Relaxed structures: Fm-3m PrN(100) on Fm-3m LiCl(100)

5 cells of PrN(100) on 5 of LiCl(100), with [03-1] along [01-3]; the film is strained by −2.3% and −2.3% in the plane and +1.6% along its normal. The learned potential PET-MAD placed the film on the substrate, for up to three pairs of terminations. DFT then relaxed up to 6 Å on each side of the interface, with the rest of the substrate held and the rest of the film rigid, and the same atoms of each slab alone.

The interface (40 Cl, 40 Li, 45 N and 45 Pr atoms), relaxed in r2SCAN+rVV10:
170
Lattice="3.5939 7.1879 0 -7.1879 3.5939 0 0 0 56" pbc="T T F"
Cl -3.591 3.591 6.843
Cl 0.003 3.591 6.843
Cl -3.591 7.185 6.843
Cl 0.003 7.185 6.843
Cl -3.591 10.779 6.843
Li -1.794 1.8 7.019
Li -5.388 5.394 7.019
Li -1.794 5.394 7.019
Li 1.8 5.394 7.019
Li -1.794 8.988 7.019
Cl -1.797 1.794 9.45
Li -7.179 3.6 9.384
Li -3.585 3.6 9.384
Li 0.009 3.6 9.384
Cl -5.391 5.388 9.45
Cl -1.797 5.388 9.45
Cl 1.797 5.388 9.45
Li -3.585 7.194 9.384
Li 0.009 7.194 9.384
Cl -1.797 8.982 9.45
Cl 0 0 11.968
Li -1.797 1.797 11.968
Cl -3.594 3.594 11.968
Cl 0 3.594 11.968
Li -5.391 5.391 11.968
Li -1.797 5.391 11.968
Li 1.797 5.391 11.968
Cl -3.594 7.188 11.968
Cl 0 7.188 11.968
Li -1.797 8.985 11.968
Li 0 0 14.51
Cl -1.797 1.797 14.51
Li -3.594 3.594 14.51
Li 0 3.594 14.51
Cl -5.391 5.391 14.51
Cl -1.797 5.391 14.51
Cl 1.797 5.391 14.51
Li -3.594 7.188 14.51
Li 0 7.188 14.51
Cl -1.797 8.985 14.51
Cl 0 0 17.051
Li -1.797 1.797 17.051
Cl -3.594 3.594 17.051
Cl 0 3.594 17.051
Li -5.391 5.391 17.051
Li -1.797 5.391 17.051
Li 1.797 5.391 17.051
Cl -3.594 7.188 17.051
Cl 0 7.188 17.051
Li -1.797 8.985 17.051
Li 0 0 19.592
Cl -1.797 1.797 19.592
Li -3.594 3.594 19.592
Li 0 3.594 19.592
Cl -5.391 5.391 19.592
Cl -1.797 5.391 19.592
Cl 1.797 5.391 19.592
Li -3.594 7.188 19.592
Li 0 7.188 19.592
Cl -1.797 8.985 19.592
Cl -0.001 0.001 22.074
Cl -3.575 3.598 22.148
Cl -0.003 3.614 22.148
Li -1.798 5.392 22.097
Cl -3.59 7.171 22.147
Cl -0.018 7.185 22.147
Li -1.739 1.728 22.202
Li -5.462 5.333 22.206
Li 1.868 5.45 22.199
Li -1.855 9.058 22.202
Li -3.521 3.525 24.538
Li 0.075 3.674 24.534
Li -3.666 7.115 24.535
Li -0.081 7.266 24.531
Cl -1.815 1.73 24.787
Cl -5.46 5.41 24.783
Cl -1.797 5.394 24.794
Cl 1.868 5.374 24.789
Cl -1.779 9.057 24.784
Li 3.574 7.194 25.736
N 3.572 7.197 27.859
Pr 0.348 2.546 27.99
Pr -4.675 3.231 27.989
Pr -1.82 5.4 27.966
Pr 1.034 7.569 27.99
Pr -3.989 8.254 27.989
N -2.192 2.904 28.139
N 0.676 5.029 28.139
N -4.316 5.772 28.14
N -1.45 7.896 28.14
N 0.333 2.504 30.49
N -4.716 3.247 30.492
N 1.076 7.553 30.491
N -3.973 8.296 30.493
Pr -2.175 2.891 30.568
Pr 0.689 5.046 30.568
N -1.82 5.4 30.58
Pr -4.329 5.754 30.568
Pr 3.571 7.197 30.551
Pr -1.466 7.909 30.568
Pr 0.336 2.525 33.209
N -2.179 2.885 33.209
Pr -4.695 3.244 33.209
N 0.696 5.041 33.209
Pr -1.82 5.4 33.209
N -4.336 5.76 33.209
N 3.571 7.197 33.209
Pr 1.055 7.557 33.209
N -1.461 7.916 33.209
Pr -3.977 8.275 33.209
N 0.336 2.525 35.852
Pr -2.179 2.885 35.852
N -4.695 3.244 35.852
Pr 0.696 5.041 35.852
N -1.82 5.4 35.852
Pr -4.336 5.76 35.852
Pr 3.571 7.197 35.852
N 1.055 7.557 35.852
Pr -1.461 7.916 35.852
N -3.977 8.275 35.852
Pr 0.336 2.525 38.495
N -2.179 2.885 38.495
Pr -4.695 3.244 38.495
N 0.696 5.041 38.495
Pr -1.82 5.4 38.495
N -4.336 5.76 38.495
N 3.571 7.197 38.495
Pr 1.055 7.557 38.495
N -1.461 7.916 38.495
Pr -3.977 8.275 38.495
N 0.336 2.525 41.139
Pr -2.179 2.885 41.139
N -4.695 3.244 41.139
Pr 0.696 5.041 41.139
N -1.82 5.4 41.139
Pr -4.336 5.76 41.139
Pr 3.571 7.197 41.139
N 1.055 7.557 41.139
Pr -1.461 7.916 41.139
N -3.977 8.275 41.139
Pr 0.336 2.525 43.782
N -2.179 2.885 43.782
Pr -4.695 3.244 43.782
N 0.696 5.041 43.782
Pr -1.82 5.4 43.782
N -4.336 5.76 43.782
N 3.571 7.197 43.782
Pr 1.055 7.557 43.782
N -1.461 7.916 43.782
Pr -3.977 8.275 43.782
Pr -2.178 2.883 46.445
Pr 0.697 5.04 46.445
Pr -4.334 5.758 46.445
Pr 3.572 7.196 46.445
Pr -1.459 7.915 46.445
N 0.338 2.528 46.548
N -4.693 3.247 46.548
N -1.818 5.403 46.548
N 1.057 7.559 46.548
N -3.975 8.278 46.548
N -0.018 0.008 48.939
N -2.174 2.883 48.939
N 0.701 5.04 48.939
N -4.33 5.758 48.939
N -1.455 7.915 48.939
Pr 0.338 2.525 49.067
Pr -4.693 3.243 49.067
Pr -1.818 5.4 49.067
Pr 1.057 7.556 49.067
Pr -3.974 8.275 49.067

The strained slab of Fm-3m PrN(100) alone (45 N and 45 Pr atoms), relaxed in r2SCAN+rVV10:
90
Lattice="3.5939 7.1879 0 -7.1879 3.5939 0 0 0 34.56" pbc="T T F"
Pr 0.336 2.525 6.788
Pr -4.696 3.244 6.788
Pr -1.821 5.4 6.788
Pr 1.054 7.557 6.788
Pr -3.977 8.275 6.788
N -2.179 2.885 6.904
N 0.696 5.041 6.904
N -4.335 5.76 6.904
N 3.571 7.198 6.904
N -1.46 7.916 6.904
N 0.336 2.526 9.3
N -4.695 3.244 9.3
N -1.82 5.401 9.3
N 1.055 7.557 9.3
N -3.977 8.276 9.3
Pr -2.18 2.884 9.352
Pr 0.695 5.041 9.352
Pr -4.336 5.76 9.352
Pr 3.57 7.197 9.352
Pr -1.461 7.916 9.352
Pr 0.336 2.525 11.999
N -2.18 2.885 11.999
Pr -4.695 3.244 11.999
N 0.695 5.041 11.999
Pr -1.82 5.4 11.999
N -4.336 5.76 11.999
N 3.571 7.197 11.999
Pr 1.055 7.557 11.999
N -1.461 7.916 11.999
Pr -3.977 8.276 11.999
N 0.336 2.525 14.642
Pr -2.18 2.885 14.642
N -4.695 3.244 14.642
Pr 0.695 5.041 14.642
N -1.82 5.4 14.642
Pr -4.336 5.76 14.642
Pr 3.571 7.197 14.642
N 1.055 7.557 14.642
Pr -1.461 7.916 14.642
N -3.977 8.276 14.642
Pr 0.336 2.525 17.285
N -2.18 2.885 17.285
Pr -4.695 3.244 17.285
N 0.695 5.041 17.285
Pr -1.82 5.4 17.285
N -4.336 5.76 17.285
N 3.571 7.197 17.285
Pr 1.055 7.557 17.285
N -1.461 7.916 17.285
Pr -3.977 8.276 17.285
N 0.336 2.525 19.929
Pr -2.18 2.885 19.929
N -4.695 3.244 19.929
Pr 0.695 5.041 19.929
N -1.82 5.4 19.929
Pr -4.336 5.76 19.929
Pr 3.571 7.197 19.929
N 1.055 7.557 19.929
Pr -1.461 7.916 19.929
N -3.977 8.276 19.929
Pr 0.336 2.525 22.572
N -2.18 2.885 22.572
Pr -4.695 3.244 22.572
N 0.695 5.041 22.572
Pr -1.82 5.4 22.572
N -4.336 5.76 22.572
N 3.571 7.197 22.572
Pr 1.055 7.557 22.572
N -1.461 7.916 22.572
Pr -3.977 8.276 22.572
Pr -2.178 2.883 25.235
Pr 0.697 5.04 25.235
Pr -4.335 5.759 25.235
Pr 3.572 7.196 25.235
Pr -1.459 7.915 25.235
N 0.338 2.528 25.338
N -4.694 3.247 25.338
N -1.818 5.403 25.338
N 1.057 7.559 25.338
N -3.975 8.278 25.338
N -0.018 0.008 27.729
N -2.174 2.883 27.729
N 0.701 5.04 27.729
N -4.331 5.758 27.729
N -1.456 7.915 27.729
Pr 0.338 2.525 27.857
Pr -4.693 3.244 27.857
Pr -1.818 5.4 27.857
Pr 1.057 7.556 27.857
Pr -3.975 8.275 27.857
